Relaxed surfaces of InHfCr2Cs2Se8 (C2/m)

Miller indices refer to the conventional cell with roughly a = 12.9 Å, b = 7.6 Å, c = 9.7 Å, beta = 116.2°. A slab's termination, or an adsorbate's site, needn't be the most stable one. Unless it was free, the lattice is the bulk crystal's, which may come from another functional.

A (001) slab (4 Cr, 4 Cs, 2 Hf, 2 In and 16 Se atoms), relaxed in r2SCAN:
28
Lattice="7.5965 0 0 0 12.9223 0 0 0 25.0081" pbc="T T F"
Cs 3.798 2.284 8.512
Cs 0 8.745 8.512
Se 1.811 1.001 10.961
Se 5.785 1.001 10.961
Se 0 4.434 11.024
Se 1.987 7.462 10.961
Se 5.609 7.462 10.961
Se 3.798 10.895 11.024
Se 3.798 4.479 11.097
Se 0 10.94 11.097
Hf 0 2.203 12.504
In 3.798 2.203 12.504
Cr 1.899 5.433 12.504
Cr 5.697 5.433 12.504
In 0 8.664 12.504
Hf 3.798 8.664 12.504
Cr 1.899 11.895 12.504
Cr 5.697 11.895 12.504
Se 0 6.388 13.911
Se 3.798 12.849 13.911
Se 1.811 3.405 14.047
Se 5.785 3.405 14.047
Se 3.798 6.433 13.984
Se 1.987 9.866 14.047
Se 5.609 9.866 14.047
Se 0 12.894 13.984
Cs 3.798 2.122 16.496
Cs 0 8.583 16.496

A (001) slab with H added as an adsorbate (4 Cr, 4 Cs, 1 H, 2 Hf, 2 In and 16 Se atoms), relaxed in r2SCAN with the first 18 atoms held:
29
Lattice="7.5965 0 0 0 12.9223 0 0 0 25.0081" pbc="T T F"
Cs 3.798 2.284 7.262
Cs 0 8.745 7.262
Se 1.811 1.001 9.711
Se 5.785 1.001 9.711
Se 1.987 7.462 9.711
Se 5.609 7.462 9.711
Se 0 4.434 9.774
Se 3.798 4.479 9.847
Se 0 10.94 9.847
Se 3.798 10.895 9.774
Hf 0 2.203 11.254
In 3.798 2.203 11.254
Cr 1.899 5.433 11.254
Cr 5.697 5.433 11.254
In 0 8.664 11.254
Hf 3.798 8.664 11.254
Cr 1.899 11.895 11.254
Cr 5.697 11.895 11.254
Se 0 0.004 12.744
Se 0 6.407 12.653
Se 3.798 6.433 12.725
Se 3.798 12.89 12.663
Se 1.986 9.874 12.797
Se 5.611 9.874 12.797
Se 1.775 3.468 12.926
Se 5.822 3.468 12.926
H 0 3.434 13.146
Cs 0 8.594 15.229
Cs 3.798 1.979 15.317

A (001) slab with H added as an adsorbate (4 Cr, 4 Cs, 1 H, 2 Hf, 2 In and 16 Se atoms, net moment 0.2 μB), relaxed in r2SCAN with the first 18 atoms held:
29
Lattice="7.5965 0 0 0 12.9223 0 0 0 25.0081" pbc="T T F"
Cs 3.798 2.284 7.262
Cs 0 8.745 7.262
Se 1.811 1.001 9.711
Se 5.785 1.001 9.711
Se 1.987 7.462 9.711
Se 5.609 7.462 9.711
Se 0 4.434 9.774
Se 3.798 4.479 9.847
Se 0 10.94 9.847
Se 3.798 10.895 9.774
Hf 0 2.203 11.254
In 3.798 2.203 11.254
Cr 1.899 5.433 11.254
Cr 5.697 5.433 11.254
In 0 8.664 11.254
Hf 3.798 8.664 11.254
Cr 1.899 11.895 11.254
Cr 5.697 11.895 11.254
Se 0.001 6.389 12.66
Se 3.798 12.847 12.657
Se 0 12.893 12.731
Se 1.817 3.398 12.792
Se 5.779 3.397 12.791
Se 1.991 9.818 12.81
Se 5.604 9.818 12.81
Se 3.8 6.198 12.926
H 3.768 7.661 13.294
Cs 3.798 2.077 15.231
Cs 0 8.602 15.254

A (001) slab with H added as an adsorbate (4 Cr, 4 Cs, 1 H, 2 Hf, 2 In and 16 Se atoms, net moment 0.2 μB), relaxed in r2SCAN with the first 18 atoms held:
29
Lattice="7.5965 0 0 0 12.9223 0 0 0 25.0081" pbc="T T F"
Cs 3.798 2.284 7.262
Cs 0 8.745 7.262
Se 1.811 1.001 9.711
Se 5.785 1.001 9.711
Se 1.987 7.462 9.711
Se 5.609 7.462 9.711
Se 0 4.434 9.774
Se 3.798 4.479 9.847
Se 0 10.94 9.847
Se 3.798 10.895 9.774
Hf 0 2.203 11.254
In 3.798 2.203 11.254
Cr 1.899 5.433 11.254
Cr 5.697 5.433 11.254
In 0 8.664 11.254
Hf 3.798 8.664 11.254
Cr 1.899 11.895 11.254
Cr 5.697 11.895 11.254
Se 0 12.817 12.644
Se 0 6.378 12.653
Se 3.798 6.432 12.734
Se 3.798 12.857 12.678
Se 1.802 3.364 12.805
Se 5.794 3.364 12.805
Se 1.979 9.858 12.8
Se 5.618 9.858 12.8
H 0 12.773 14.112
Cs 3.798 2.238 15.244
Cs 0 8.474 15.224

A (001) slab with OH added as an adsorbate (4 Cr, 4 Cs, 1 H, 2 Hf, 2 In, 1 O and 16 Se atoms, net moment 0.1 μB), relaxed in r2SCAN with the first 18 atoms held:
30
Lattice="7.5965 0 0 0 12.9223 0 0 0 25.0081" pbc="T T F"
Cs 3.798 2.284 7.262
Cs 0 8.745 7.262
Se 1.811 1.001 9.711
Se 5.785 1.001 9.711
Se 1.987 7.462 9.711
Se 5.609 7.462 9.711
Se 0 4.434 9.774
Se 3.798 4.479 9.847
Se 0 10.94 9.847
Se 3.798 10.895 9.774
Hf 0 2.203 11.254
In 3.798 2.203 11.254
Cr 1.899 5.433 11.254
Cr 5.697 5.433 11.254
In 0 8.664 11.254
Hf 3.798 8.664 11.254
Cr 1.899 11.895 11.254
Cr 5.697 11.895 11.254
Se 3.798 6.429 12.718
Se 7.594 6.394 12.658
Se 0.012 12.886 12.707
Se 3.786 12.866 12.651
Se 1.809 3.419 12.792
Se 5.787 3.412 12.797
Se 1.988 9.875 12.792
Se 5.612 9.874 12.803
Cs 0.1 8.534 15.693
Cs 5.66 12.623 15.759
O 6.622 10.532 17.171
H 6.584 10.496 18.13
